Relaxed structures from a DFT study of Ca on Ga's site in Ga2O3 (C2/m)

They can include metastable forms and reference structures, such as a clean host or a free molecule. Learned potentials proposed many of the starting structures, and made any amorphous part.

A periodic cell (CaGa67O102, charge +1, net moment 2 μB), relaxed in HSE06:
170
Lattice="-3.3664 -4.563 -11.2802 -1.3865 -12.168 5.6401 -10.8923 6.084 -5.6401" pbc="T T T"
Ga -13.555 -1.52 -15.25
Ga -13.546 1.518 -15.265
O -13.095 -4.57 -13.49
O -13.07 -1.538 -13.483
O -13.091 1.522 -13.493
Ga -10.197 -3.055 -12.94
Ga -10.207 -0.019 -12.947
O -9.208 -1.534 -12.667
O -9.216 -4.572 -12.572
Ga -13.448 -6.08 -12.333
Ga -13.426 -3.052 -12.326
Ga -13.409 -0.007 -12.336
O -11.551 -0.002 -11.651
O -11.534 -6.082 -11.638
O -5.396 -4.56 -11.634
O -11.528 -3.074 -11.627
O -7.438 -6.077 -10.98
O -13.608 -7.605 -10.932
O -13.594 -4.575 -10.916
O -7.453 -3.055 -10.944
O -13.583 -1.542 -10.916
Ga -11.742 -7.632 -10.261
Ga -11.716 -10.657 -10.245
Ga -5.554 -6.073 -10.231
Ga -11.718 -4.563 -10.244
Ga -5.571 -3.047 -10.221
Ga -11.716 -1.507 -10.241
Ga -11.72 1.523 -10.233
O -9.837 -7.65 -9.957
O -9.822 -1.493 -9.966
Ga -8.86 -6.133 -9.864
O -3.653 -6.085 -9.897
O -9.816 1.518 -9.912
O -9.782 -4.568 -9.704
Ga -8.79 -2.976 -9.66
Ga -8.809 -9.143 -9.598
Ga -8.816 0.006 -9.613
O -12.061 -12.17 -9.08
O -12.06 -9.135 -9.082
O -5.953 -7.573 -9.05
O -12.053 -6.091 -9.092
O -12.052 -3.048 -9.079
O -5.862 -1.518 -9.092
O -12.066 0.005 -9.073
O -12.056 3.047 -9.072
O -5.922 -4.576 -9.041
O -8.261 -6.432 -8.076
O -8.229 -2.769 -7.97
O -8.339 -12.2 -7.848
O -8.382 -9.198 -7.816
O -8.368 0.071 -7.842
Ga -5.448 -13.684 -7.292
Ga -5.455 -10.647 -7.29
Ga -11.578 -9.149 -7.312
Ga -5.415 -7.619 -7.287
Ga -11.747 -6.169 -7.31
Ga -5.355 -4.562 -7.276
Ga -11.735 -2.95 -7.298
Ga -5.466 -1.521 -7.308
Ga -11.604 0.026 -7.297
Ga -11.6 3.054 -7.294
O -10.591 -7.586 -7.056
O -4.463 -12.164 -7.013
O -10.605 -10.669 -7.005
O -4.443 -9.141 -7.015
O -4.411 -6.111 -7.021
O -4.423 -3.012 -7.03
O -10.636 -1.515 -7.018
O -10.619 1.54 -6.998
O -10.607 4.569 -7.009
O -10.881 -4.567 -6.847
Ca -8.64 -4.541 -6.803
Ga -8.679 -13.709 -6.689
Ga -8.689 -10.715 -6.669
Ga -2.523 -3.035 -6.696
Ga -8.681 -1.458 -6.693
Ga -8.702 1.554 -6.671
Ga -8.691 -7.763 -6.569
O -6.791 -13.697 -6.009
O -6.791 -10.663 -5.99
O -12.923 -9.119 -6.014
O -6.772 -7.647 -6.016
O -13 -6.109 -5.978
O -6.77 -1.48 -5.992
O -6.802 1.541 -5.994
O -6.609 -4.589 -5.919
O -8.85 -12.189 -5.269
O -8.806 -6.266 -5.27
O -2.702 -4.558 -5.286
O -2.716 -1.522 -5.277
O -8.863 0.04 -5.275
O -8.856 3.054 -5.272
O -8.853 -9.192 -5.237
O -8.806 -2.886 -5.24
Ga -6.942 -12.173 -4.595
Ga -6.925 -9.149 -4.565
Ga -13.115 -7.61 -4.583
Ga -6.914 -6.092 -4.594
Ga -6.936 -3.039 -4.597
Ga -6.963 0.002 -4.6
Ga -6.97 3.039 -4.59
O -11.098 -4.558 -4.537
O -5.036 -15.222 -4.285
O -5.028 -12.171 -4.272
O -5.016 -9.139 -4.262
O -11.193 -7.618 -4.302
O -11.205 -1.499 -4.273
O -5.052 0.002 -4.252
O -5.008 -6.109 -4.242
O -5.031 -3.043 -4.241
O -11.209 1.541 -4.248
Ga -4.06 -13.697 -3.983
Ga -4.038 -10.66 -3.967
Ga -10.221 -9.14 -3.961
Ga -4.024 -7.622 -3.966
Ga -10.152 -6.136 -4.024
Ga -4.046 -4.569 -3.988
Ga -10.153 -2.975 -4.01
Ga -4.061 -1.518 -3.991
Ga -10.21 0.02 -3.982
O -7.284 -10.659 -3.428
O -7.257 -7.619 -3.435
O -7.318 -4.57 -3.438
O -7.274 -1.51 -3.431
O -7.292 1.514 -3.428
O -3.565 -13.676 -2.215
O -3.584 -10.65 -2.188
O -9.745 -9.102 -2.2
O -3.575 -7.617 -2.187
O -9.776 -6.068 -2.245
O -3.584 -4.57 -2.206
O -9.766 -3.045 -2.23
O -3.567 -1.514 -2.226
O -3.583 1.515 -2.222
Ga -6.856 -10.646 -1.651
Ga -6.837 -7.597 -1.656
Ga -6.833 -4.558 -1.67
Ga -6.834 -1.52 -1.675
O -5.862 -12.164 -1.371
O -5.863 -9.126 -1.365
O -5.846 -6.077 -1.366
O -11.974 -4.555 -1.41
O -5.839 -3.036 -1.369
Ga -10.08 -7.59 -1.05
Ga -10.073 -4.561 -1.064
Ga -3.914 -3.047 -1.085
Ga -3.908 0.003 -1.081
Ga -3.979 -12.176 -1.044
Ga -3.977 -9.123 -1.034
Ga -3.938 -6.083 -1.04
O -8.193 -7.588 -0.375
O -2.057 -6.071 -0.354
O -8.197 -4.566 -0.389
O -2.11 -9.1 -0.33
O -2.046 -3.034 -0.349
O -10.239 -6.081 0.343
O -4.128 -10.644 0.369
O -4.117 -7.591 0.379
O -4.105 -4.546 0.379
Ga -2.268 -10.64 1.03
Ga -2.227 -4.555 1.05
Ga -2.23 -7.585 1.065
O -6.448 -9.119 1.368
O -6.445 -6.086 1.375
Ga -5.474 -10.64 1.659
Ga -5.462 -7.604 1.667
O -2.489 -12.143 2.202
O -2.498 -9.14 2.203
O -2.563 -6.07 2.219
Ga -2.074 -12.159 3.99

A periodic cell (CaGa67O102, net moment 1 μB), relaxed in HSE06:
170
Lattice="-3.3664 -4.563 -11.2802 -1.3865 -12.168 5.6401 -10.8923 6.084 -5.6401" pbc="T T T"
Ga -13.568 1.51 -15.26
O -13.085 -4.572 -13.493
O -13.101 -1.521 -13.488
O -13.085 1.526 -13.491
Ga -10.206 -3.054 -12.941
Ga -10.197 -0.008 -12.947
O -9.208 -4.571 -12.665
O -9.223 -1.534 -12.641
Ga -13.429 -6.091 -12.339
Ga -13.427 -3.048 -12.336
Ga -13.428 0.006 -12.332
O -11.543 -6.101 -11.655
O -11.557 -3.039 -11.654
O -11.543 0.001 -11.651
O -5.406 -4.567 -11.647
O -13.603 -7.614 -10.934
O -7.455 -6.091 -10.941
O -13.604 -4.564 -10.936
O -7.465 -3.057 -10.906
O -13.606 -1.514 -10.925
Ga -11.756 -10.675 -10.26
Ga -11.726 -4.545 -10.254
Ga -11.729 -7.6 -10.235
Ga -5.578 -6.09 -10.219
Ga -5.554 -3.047 -10.236
Ga -11.725 -1.515 -10.235
Ga -11.726 1.524 -10.228
O -9.826 -4.532 -9.967
Ga -8.88 -9.161 -9.865
O -3.661 -6.098 -9.909
O -9.817 -1.52 -9.909
O -9.812 1.509 -9.921
O -9.791 -7.592 -9.835
Ga -8.801 -6.022 -9.654
Ga -8.82 -3.035 -9.612
Ga -8.836 -0.008 -9.593
O -12.062 -12.183 -9.076
O -12.098 -9.157 -9.129
O -12.105 -6.057 -9.123
O -5.864 -4.557 -9.09
O -12.073 -3.031 -9.081
O -5.89 -1.533 -9.067
O -12.062 0.005 -9.074
O -12.036 3.053 -9.072
O -5.933 -7.623 -9.043
O -8.316 -9.44 -8.062
O -8.229 -5.83 -7.964
O -8.383 -12.226 -7.809
O -8.366 -2.978 -7.844
O -8.356 0.017 -7.833
Ga -5.455 -13.694 -7.298
Ga -5.429 -10.661 -7.292
Ga -11.71 -9.152 -7.341
Ga -5.39 -7.602 -7.271
Ga -11.691 -6.053 -7.337
Ga -5.464 -4.559 -7.306
Ga -11.607 -3.033 -7.304
Ga -5.452 -1.522 -7.289
Ga -11.601 0.006 -7.299
Ga -11.588 3.044 -7.297
O -10.596 -10.623 -7.056
O -10.835 -7.612 -7.105
O -4.451 -12.181 -7.022
O -4.433 -9.147 -7.026
O -4.439 -6.061 -7.025
O -10.636 -4.565 -7.034
O -4.462 -3.041 -7.011
O -10.621 -1.512 -7.006
O -10.61 1.521 -7.005
O -10.604 4.563 -7.015
Ga -8.693 -13.748 -6.666
Ca -8.72 -7.573 -6.74
Ga -8.694 -4.511 -6.693
Ga -2.566 -3.046 -6.677
Ga -8.701 -1.496 -6.672
Ga -8.692 1.531 -6.678
Ga -8.714 -10.791 -6.551
O -6.79 -13.702 -5.992
O -6.786 -10.681 -6.018
O -12.973 -9.157 -5.983
O -12.972 -6.057 -5.982
O -6.774 -4.52 -5.995
O -6.794 -1.502 -5.998
O -6.793 1.524 -6.001
O -6.633 -7.63 -5.908
O -2.718 -4.57 -5.279
O -8.86 -2.997 -5.281
O -2.708 -1.52 -5.276
O -8.853 0.009 -5.272
O -8.852 3.034 -5.278
O -8.855 -12.235 -5.23
O -8.825 -9.316 -5.227
O -8.825 -5.908 -5.207
Ga -6.924 -12.19 -4.566
Ga -6.933 -9.132 -4.584
Ga -13.079 -7.6 -4.598
Ga -6.952 -6.077 -4.592
Ga -6.952 -3.036 -4.606
Ga -6.955 -0.003 -4.592
Ga -6.962 3.032 -4.596
O -5.027 -15.212 -4.274
O -5.014 -12.182 -4.27
O -11.142 -7.601 -4.304
O -11.21 -4.544 -4.264
O -5.036 -3.03 -4.262
O -11.206 -1.508 -4.259
O -5.043 0.002 -4.268
O -11.185 1.519 -4.262
O -5.019 -9.149 -4.241
O -5.039 -6.08 -4.241
Ga -4.032 -13.703 -3.973
Ga -4.027 -10.661 -3.969
Ga -10.192 -9.148 -3.984
Ga -4.059 -7.609 -3.988
Ga -10.192 -6.05 -3.98
Ga -4.06 -4.558 -3.991
Ga -10.207 -3.032 -3.992
Ga -4.049 -1.513 -3.987
Ga -10.195 -0.002 -3.979
Ga -10.189 3.038 -3.981
O -7.245 -10.669 -3.426
O -7.32 -7.609 -3.426
O -7.262 -4.54 -3.435
O -7.288 -1.523 -3.436
O -7.298 1.515 -3.435
O -3.577 -13.694 -2.197
O -3.587 -10.655 -2.19
O -9.751 -9.13 -2.206
O -3.596 -7.611 -2.206
O -9.744 -6.077 -2.203
O -3.574 -4.56 -2.223
O -9.734 -3.045 -2.22
O -3.579 -1.523 -2.217
O -3.591 1.498 -2.202
Ga -6.841 -7.599 -1.659
Ga -6.839 -4.557 -1.675
Ga -6.831 -1.529 -1.666
Ga -6.827 -10.647 -1.648
O -5.845 -12.172 -1.36
O -5.851 -9.118 -1.359
O -5.846 -6.076 -1.365
O -11.991 -4.563 -1.375
O -5.841 -3.046 -1.331
Ga -10.081 -7.605 -1.063
Ga -3.921 -6.089 -1.081
Ga -10.078 -4.559 -1.056
Ga -3.912 -3.037 -1.08
Ga -3.945 -12.173 -1.03
Ga -3.941 -9.127 -1.04
Ga -3.926 -0.017 -1.047
O -2.058 -9.11 -0.36
O -8.197 -7.614 -0.373
O -2.049 -6.078 -0.355
O -8.173 -4.559 -0.371
O -2.037 -3.044 -0.352
O -10.256 -6.101 0.348
O -4.079 -4.56 0.306
O -4.112 -10.631 0.374
O -4.109 -7.588 0.38
Ga -2.225 -7.601 1.046
Ga -2.195 -4.557 1.049
Ga -2.223 -10.639 1.054
O -6.476 -6.126 1.327
O -6.439 -9.127 1.383
Ga -5.45 -10.645 1.667
Ga -5.443 -7.615 1.689
O -2.536 -12.172 2.206
O -2.567 -9.115 2.213
O -2.58 -6.061 2.221
Ga -2.085 -12.169 3.98

A periodic cell (CaGa67O102, charge -1), relaxed in HSE06:
170
Lattice="-3.3664 -4.563 -11.2802 -1.3865 -12.168 5.6401 -10.8923 6.084 -5.6401" pbc="T T T"
Ga -13.554 1.517 -15.256
O -13.092 -4.572 -13.495
O -13.109 -1.523 -13.487
O -13.09 1.525 -13.482
Ga -10.212 -3.055 -12.943
Ga -10.211 -0.013 -12.943
O -9.212 -4.569 -12.667
O -9.231 -1.537 -12.647
Ga -13.437 -6.092 -12.336
Ga -13.445 -3.05 -12.336
Ga -13.441 0.002 -12.326
O -11.544 -6.095 -11.659
O -11.564 -3.04 -11.658
O -5.402 -4.561 -11.646
O -11.56 -0.01 -11.646
O -13.594 -7.611 -10.93
O -7.453 -6.079 -10.935
O -13.608 -4.562 -10.933
O -7.465 -3.053 -10.907
O -13.616 -1.521 -10.922
Ga -11.728 -10.669 -10.252
Ga -11.727 -4.548 -10.257
Ga -11.699 -7.609 -10.231
Ga -5.569 -6.083 -10.218
Ga -5.55 -3.036 -10.242
Ga -11.726 -1.514 -10.239
Ga -11.726 1.524 -10.229
O -9.827 -4.533 -9.969
O -3.648 -6.086 -9.913
O -9.813 -1.515 -9.915
O -9.821 1.51 -9.902
O -9.777 -7.607 -9.843
Ga -8.811 -6.035 -9.652
Ga -8.81 -9.178 -9.648
Ga -8.821 -3.035 -9.616
Ga -8.815 0 -9.626
O -12.07 -12.185 -9.076
O -12.099 -9.156 -9.122
O -5.898 -7.603 -9.052
O -12.099 -6.059 -9.124
O -5.852 -4.545 -9.091
O -12.069 -3.03 -9.084
O -5.891 -1.521 -9.076
O -12.072 0.004 -9.078
O -12.047 3.052 -9.069
O -8.221 -9.39 -7.964
O -8.221 -5.825 -7.969
O -8.37 -12.233 -7.836
O -8.367 -2.98 -7.847
O -8.358 0.018 -7.85
Ga -5.448 -13.693 -7.298
Ga -5.46 -10.658 -7.302
Ga -11.692 -9.16 -7.334
Ga -5.415 -7.605 -7.268
Ga -11.692 -6.053 -7.335
Ga -5.46 -4.557 -7.305
Ga -11.6 -3.033 -7.308
Ga -5.451 -1.517 -7.301
Ga -11.604 0.007 -7.306
Ga -11.595 3.044 -7.294
O -10.846 -7.607 -7.08
O -4.455 -12.176 -7.019
O -10.634 -10.647 -7.028
O -4.449 -9.147 -7.025
O -4.447 -6.064 -7.023
O -10.633 -4.566 -7.035
O -4.461 -3.035 -7.013
O -10.617 -1.51 -7.018
O -10.612 1.522 -7.011
O -10.604 4.561 -7.012
Ca -8.708 -7.607 -6.77
Ga -8.697 -13.717 -6.666
Ga -8.689 -10.692 -6.684
Ga -8.688 -4.521 -6.692
Ga -2.565 -3.044 -6.671
Ga -8.698 -1.494 -6.683
Ga -8.695 1.527 -6.686
O -6.785 -13.709 -5.998
O -6.766 -10.701 -5.986
O -12.976 -9.155 -5.979
O -12.974 -6.053 -5.978
O -6.768 -4.514 -5.993
O -6.792 -1.499 -6.006
O -6.796 1.521 -6.001
O -6.626 -7.608 -5.882
O -8.852 -12.212 -5.271
O -2.723 -4.567 -5.272
O -8.849 -3.003 -5.285
O -2.709 -1.516 -5.269
O -8.855 0.008 -5.28
O -8.853 3.034 -5.277
O -8.82 -9.306 -5.202
O -8.82 -5.907 -5.206
Ga -6.939 -12.169 -4.592
Ga -6.949 -9.133 -4.583
Ga -13.078 -7.604 -4.596
Ga -6.953 -6.081 -4.585
Ga -6.947 -3.041 -4.604
Ga -6.956 -0.002 -4.599
Ga -6.967 3.034 -4.595
O -5.018 -15.207 -4.27
O -5.016 -12.184 -4.258
O -11.149 -7.606 -4.288
O -11.201 -4.553 -4.264
O -5.032 -3.026 -4.262
O -11.178 -1.527 -4.281
O -5.044 0.004 -4.263
O -11.181 1.521 -4.275
O -5.027 -9.145 -4.229
O -5.035 -6.071 -4.232
Ga -4.024 -13.696 -3.971
Ga -4.039 -10.659 -3.969
Ga -10.186 -9.151 -3.982
Ga -4.066 -7.606 -3.98
Ga -10.184 -6.061 -3.983
Ga -4.058 -4.553 -3.971
Ga -10.191 -3.046 -3.992
Ga -4.047 -1.511 -3.974
Ga -10.203 -0.004 -3.984
Ga -10.194 3.039 -3.981
O -7.249 -10.669 -3.414
O -7.323 -7.607 -3.414
O -7.252 -4.539 -3.422
O -7.29 -1.521 -3.443
O -7.304 1.512 -3.437
O -3.577 -13.691 -2.191
O -3.588 -10.652 -2.189
O -9.753 -9.129 -2.199
O -3.597 -7.604 -2.201
O -9.745 -6.081 -2.201
O -3.583 -4.553 -2.202
O -9.732 -3.047 -2.217
O -3.583 -1.522 -2.205
O -3.598 1.506 -2.197
Ga -6.839 -7.601 -1.654
Ga -6.822 -4.557 -1.654
Ga -6.835 -1.526 -1.67
Ga -6.826 -10.646 -1.644
O -5.844 -12.172 -1.351
O -5.848 -9.12 -1.352
O -5.842 -6.084 -1.37
O -11.984 -4.565 -1.372
O -5.841 -3.035 -1.342
Ga -10.079 -7.605 -1.056
Ga -3.946 -12.168 -1.026
Ga -3.937 -9.12 -1.039
Ga -3.928 -6.081 -1.049
Ga -10.068 -4.561 -1.05
Ga -3.924 -3.04 -1.042
Ga -3.927 -0.009 -1.042
O -2.05 -9.116 -0.364
O -8.194 -7.616 -0.369
O -2.047 -6.083 -0.368
O -8.175 -4.559 -0.372
O -2.038 -3.039 -0.349
O -4.09 -4.562 0.347
O -4.111 -10.631 0.379
O -4.101 -7.6 0.376
O -10.243 -6.099 0.351
Ga -2.202 -7.611 1.04
Ga -2.216 -10.645 1.055
Ga -2.21 -4.563 1.063
O -6.461 -6.117 1.322
O -6.445 -9.13 1.376
Ga -5.451 -10.641 1.673
Ga -5.449 -7.611 1.672
O -2.536 -12.175 2.21
O -2.548 -9.126 2.209
O -2.493 -6.1 2.192
Ga -2.08 -12.168 3.982

A periodic cell (CaGa67O102, charge +1, net moment 2 μB), relaxed in DD-r2SCAN (26.5% exact exchange):
170
Lattice="-3.3153 -4.5262 -11.2031 -1.3831 -12.0698 5.6015 -10.7797 6.0349 -5.6015" pbc="T T T"
Ga -13.385 1.507 -15.159
O -12.94 -4.531 -13.4
O -12.916 -1.521 -13.394
O -12.933 1.514 -13.399
Ga -10.078 -3.033 -12.857
Ga -10.09 -0.025 -12.858
O -9.094 -1.526 -12.58
O -9.103 -4.538 -12.48
Ga -13.299 -6.033 -12.255
Ga -13.264 -0.003 -12.253
Ga -13.279 -3.025 -12.249
O -11.398 -6.03 -11.562
O -11.397 -3.046 -11.555
O -11.418 0.001 -11.57
O -5.324 -4.523 -11.543
O -13.465 -7.55 -10.864
O -7.353 -6.026 -10.9
O -13.454 -4.536 -10.853
O -7.369 -3.032 -10.865
O -13.443 -1.521 -10.853
Ga -11.586 -10.573 -10.175
Ga -11.615 -7.581 -10.209
Ga -5.486 -6.025 -10.154
Ga -11.597 -4.524 -10.195
Ga -11.588 -1.483 -10.191
Ga -11.593 1.516 -10.162
Ga -5.501 -3.023 -10.146
O -9.732 -7.588 -9.884
O -9.715 -1.477 -9.894
Ga -8.771 -6.076 -9.806
O -3.602 -6.033 -9.825
O -9.708 1.51 -9.838
O -9.691 -4.526 -9.622
Ga -8.69 -2.949 -9.589
Ga -8.702 -9.067 -9.529
Ga -8.711 0.01 -9.544
O -11.952 -6.051 -9.063
O -11.953 -3.011 -9.05
O -11.933 -12.073 -9.016
O -11.936 -9.064 -9.019
O -5.883 -7.514 -8.989
O -5.863 -4.539 -8.973
O -5.8 -1.504 -9.025
O -11.945 0.009 -9.013
O -11.938 3.023 -9.006
O -8.19 -6.37 -8.016
O -8.138 -2.741 -7.908
O -8.236 -12.1 -7.79
O -8.287 -9.117 -7.758
O -8.269 0.072 -7.786
Ga -11.459 -9.092 -7.262
Ga -11.689 -6.182 -7.302
Ga -11.675 -2.864 -7.289
Ga -5.406 -1.506 -7.256
Ga -5.391 -13.572 -7.239
Ga -5.395 -10.559 -7.24
Ga -5.358 -7.554 -7.239
Ga -5.297 -4.519 -7.224
Ga -11.487 0.046 -7.249
Ga -11.484 3.038 -7.242
O -4.409 -12.064 -6.966
O -10.486 -10.592 -6.956
O -4.389 -9.064 -6.969
O -10.488 -7.53 -7.018
O -4.359 -6.057 -6.975
O -10.802 -4.53 -6.995
O -4.364 -2.982 -6.983
O -10.531 -1.493 -6.981
O -10.5 1.539 -6.953
O -10.49 4.536 -6.96
Ca -8.56 -4.496 -6.734
Ga -8.582 -13.597 -6.637
Ga -8.59 -10.627 -6.619
Ga -2.482 -3.007 -6.647
Ga -8.592 -1.442 -6.637
Ga -8.602 1.545 -6.624
Ga -8.608 -7.699 -6.511
O -6.714 -13.586 -5.957
O -12.786 -9.046 -5.967
O -6.701 -7.58 -5.973
O -6.712 -10.574 -5.943
O -12.85 -6.055 -5.929
O -6.537 -4.549 -5.873
O -6.692 -1.465 -5.945
O -6.72 1.528 -5.949
O -2.671 -4.519 -5.253
O -8.758 -12.091 -5.233
O -8.764 -9.119 -5.201
O -8.73 -6.217 -5.229
O -8.729 -2.852 -5.198
O -2.679 -1.507 -5.243
O -8.771 0.042 -5.244
O -8.761 3.031 -5.239
Ga -6.868 -12.076 -4.56
Ga -6.849 -6.044 -4.561
Ga -6.87 -3.011 -4.564
Ga -6.883 0.005 -4.572
Ga -6.89 3.015 -4.56
Ga -6.852 -9.075 -4.534
Ga -12.982 -7.547 -4.541
O -10.995 -4.52 -4.475
O -11.084 -7.554 -4.263
O -4.982 -15.096 -4.24
O -4.971 -12.073 -4.234
O -4.96 -9.065 -4.228
O -4.957 -6.062 -4.205
O -4.979 -3.017 -4.208
O -11.098 -1.487 -4.237
O -4.989 0.007 -4.218
O -11.093 1.525 -4.219
Ga -10.073 -6.06 -3.986
Ga -3.998 -4.533 -3.96
Ga -10.076 -2.976 -3.975
Ga -4.009 -1.505 -3.96
Ga -10.099 0.014 -3.956
Ga -4.003 -13.586 -3.95
Ga -3.984 -10.574 -3.938
Ga -10.112 -9.06 -3.927
Ga -3.97 -7.561 -3.936
Ga -10.08 3.018 -3.946
O -7.215 -10.573 -3.403
O -7.187 -7.56 -3.409
O -7.249 -4.533 -3.414
O -7.2 -1.491 -3.409
O -7.22 1.502 -3.407
O -3.499 -13.555 -2.194
O -3.526 -10.563 -2.171
O -9.634 -9.027 -2.181
O -3.509 -7.564 -2.17
O -9.665 -6.023 -2.22
O -3.537 -4.535 -2.191
O -9.657 -3.016 -2.209
O -3.523 -1.503 -2.206
O -3.534 1.503 -2.199
Ga -6.766 -4.524 -1.66
Ga -6.768 -1.509 -1.668
Ga -6.79 -10.56 -1.64
Ga -6.771 -7.538 -1.644
O -5.798 -12.064 -1.362
O -5.797 -9.054 -1.357
O -5.78 -6.032 -1.361
O -11.862 -4.518 -1.391
O -5.778 -3.013 -1.36
Ga -9.977 -4.526 -1.061
Ga -3.872 -3.025 -1.074
Ga -3.864 0.003 -1.067
Ga -3.938 -12.069 -1.019
Ga -3.934 -9.055 -1.012
Ga -9.978 -7.526 -1.041
Ga -3.892 -6.035 -1.032
O -8.105 -7.53 -0.364
O -8.111 -4.532 -0.383
O -2.074 -9.028 -0.323
O -2.032 -6.018 -0.347
O -2.024 -3.006 -0.343
O -10.141 -6.033 0.342
O -4.07 -10.558 0.369
O -4.076 -7.531 0.373
O -4.069 -4.508 0.373
Ga -2.196 -10.552 1.044
Ga -2.205 -4.513 1.048
Ga -2.21 -7.52 1.066
O -6.381 -9.047 1.364
O -6.383 -6.036 1.37
Ga -5.401 -10.553 1.652
Ga -5.403 -7.541 1.659
O -2.488 -12.049 2.195
O -2.497 -9.059 2.194
O -2.555 -6.016 2.207
Ga -2.069 -12.059 3.967

A periodic cell (CaGa67O102, net moment 1 μB), relaxed in DD-r2SCAN (26.5% exact exchange):
170
Lattice="-3.3153 -4.5262 -11.2031 -1.3831 -12.0698 5.6015 -10.7797 6.0349 -5.6015" pbc="T T T"
Ga -13.41 1.499 -15.154
O -12.93 -4.534 -13.4
O -12.947 -1.508 -13.396
O -12.931 1.515 -13.398
Ga -10.093 -3.029 -12.852
Ga -10.084 -0.007 -12.858
O -9.097 -4.534 -12.579
O -9.112 -1.52 -12.556
Ga -13.28 -6.041 -12.252
Ga -13.278 -3.022 -12.25
Ga -13.279 0.007 -12.246
O -11.411 -6.051 -11.569
O -5.333 -4.53 -11.563
O -11.426 -3.012 -11.57
O -11.412 0.002 -11.567
O -13.459 -7.551 -10.862
O -7.369 -6.042 -10.868
O -13.46 -4.526 -10.865
O -13.463 -1.502 -10.853
O -7.378 -3.034 -10.834
Ga -11.63 -10.589 -10.19
Ga -11.605 -7.537 -10.161
Ga -11.6 -4.507 -10.183
Ga -5.486 -3.022 -10.166
Ga -11.598 -1.502 -10.165
Ga -11.6 1.512 -10.157
Ga -5.51 -6.041 -10.149
O -9.719 -4.494 -9.894
Ga -8.784 -9.086 -9.809
O -9.686 -7.529 -9.758
O -3.612 -6.048 -9.838
O -9.709 -1.508 -9.837
O -9.705 1.497 -9.849
Ga -8.698 -5.972 -9.588
Ga -8.715 -3.01 -9.544
Ga -8.732 -0.008 -9.526
O -11.978 -9.083 -9.066
O -11.986 -6.006 -9.059
O -11.943 -12.084 -9.013
O -5.871 -7.561 -8.98
O -5.798 -4.518 -9.028
O -11.953 -3.005 -9.017
O -5.827 -1.52 -9.004
O -11.94 0.005 -9.011
O -11.917 3.029 -9.008
O -8.213 -9.365 -8.014
O -8.125 -5.771 -7.912
O -8.283 -12.127 -7.756
O -8.264 -2.95 -7.789
O -8.255 0.019 -7.779
Ga -11.596 -9.083 -7.29
Ga -11.577 -5.999 -7.285
Ga -5.408 -4.521 -7.256
Ga -11.49 -3.006 -7.254
Ga -5.396 -13.583 -7.248
Ga -5.368 -10.576 -7.243
Ga -5.33 -7.539 -7.223
Ga -5.395 -1.509 -7.239
Ga -11.485 0.007 -7.249
Ga -11.472 3.021 -7.247
O -10.73 -7.55 -7.057
O -4.395 -12.084 -6.976
O -10.482 -10.538 -7.013
O -4.378 -9.073 -6.98
O -4.384 -6.01 -6.98
O -10.521 -4.526 -6.987
O -4.408 -3.015 -6.965
O -10.506 -1.498 -6.959
O -10.495 1.51 -6.96
O -10.489 4.527 -6.969
Ca -8.626 -7.509 -6.703
Ga -8.598 -13.636 -6.619
Ga -8.599 -4.47 -6.643
Ga -2.531 -3.02 -6.629
Ga -8.606 -1.481 -6.625
Ga -8.597 1.52 -6.631
Ga -8.623 -10.706 -6.505
O -6.711 -10.596 -5.975
O -6.717 -1.488 -5.952
O -6.717 1.513 -5.956
O -6.714 -13.591 -5.947
O -12.84 -9.083 -5.936
O -6.557 -7.567 -5.864
O -12.838 -6.005 -5.935
O -6.697 -4.48 -5.948
O -8.765 -12.137 -5.197
O -8.736 -9.241 -5.197
O -8.736 -5.857 -5.175
O -2.687 -4.533 -5.246
O -8.77 -2.971 -5.246
O -2.677 -1.506 -5.242
O -8.763 0.011 -5.239
O -8.763 3.011 -5.246
Ga -6.863 -9.057 -4.554
Ga -12.95 -7.538 -4.567
Ga -6.881 -6.027 -4.562
Ga -6.88 -3.009 -4.573
Ga -6.885 -0.001 -4.56
Ga -6.89 3.009 -4.565
Ga -6.853 -12.091 -4.535
O -11.035 -7.539 -4.269
O -4.974 -15.088 -4.242
O -4.962 -12.083 -4.237
O -4.968 -9.076 -4.209
O -4.988 -6.03 -4.207
O -11.1 -4.506 -4.23
O -4.984 -3.004 -4.227
O -11.094 -1.496 -4.226
O -4.992 0.004 -4.234
O -11.075 1.508 -4.229
Ga -10.085 -9.072 -3.957
Ga -4.011 -7.548 -3.961
Ga -10.086 -6.001 -3.952
Ga -4.012 -4.52 -3.962
Ga -10.099 -3.007 -3.961
Ga -4 -1.499 -3.958
Ga -10.087 -0.001 -3.95
Ga -10.081 3.014 -3.953
Ga -3.982 -13.591 -3.944
Ga -3.977 -10.575 -3.941
O -7.18 -10.582 -3.403
O -7.254 -7.546 -3.403
O -7.196 -4.502 -3.41
O -7.221 -1.509 -3.41
O -7.232 1.504 -3.41
O -3.532 -13.583 -2.18
O -3.542 -10.568 -2.174
O -9.647 -9.055 -2.192
O -3.551 -7.549 -2.192
O -9.64 -6.027 -2.188
O -3.529 -4.522 -2.207
O -9.629 -3.02 -2.203
O -3.534 -1.51 -2.201
O -3.546 1.487 -2.187
Ga -6.778 -4.519 -1.665
Ga -6.769 -1.516 -1.653
Ga -6.765 -10.559 -1.637
Ga -6.779 -7.536 -1.648
O -5.787 -12.073 -1.353
O -5.792 -9.043 -1.352
O -5.787 -6.026 -1.356
O -11.874 -4.526 -1.369
O -5.782 -3.022 -1.321
Ga -9.983 -7.543 -1.056
Ga -3.881 -6.04 -1.073
Ga -3.87 -3.012 -1.072
Ga -3.906 -12.073 -1.021
Ga -3.901 -9.052 -1.032
Ga -9.979 -4.521 -1.046
Ga -3.886 -0.016 -1.038
O -2.036 -9.035 -0.352
O -8.117 -7.552 -0.367
O -8.092 -4.521 -0.362
O -2.027 -6.029 -0.349
O -2.015 -3.019 -0.345
O -10.163 -6.051 0.341
O -4.043 -4.523 0.301
O -4.078 -10.544 0.368
O -4.074 -7.525 0.373
Ga -2.206 -10.552 1.048
Ga -2.207 -7.538 1.041
Ga -2.179 -4.521 1.043
O -6.422 -6.078 1.321
O -6.384 -9.052 1.377
Ga -5.398 -10.558 1.658
Ga -5.39 -7.553 1.678
O -2.526 -12.073 2.192
O -2.556 -9.04 2.199
O -2.567 -6.013 2.207
Ga -2.077 -12.07 3.953
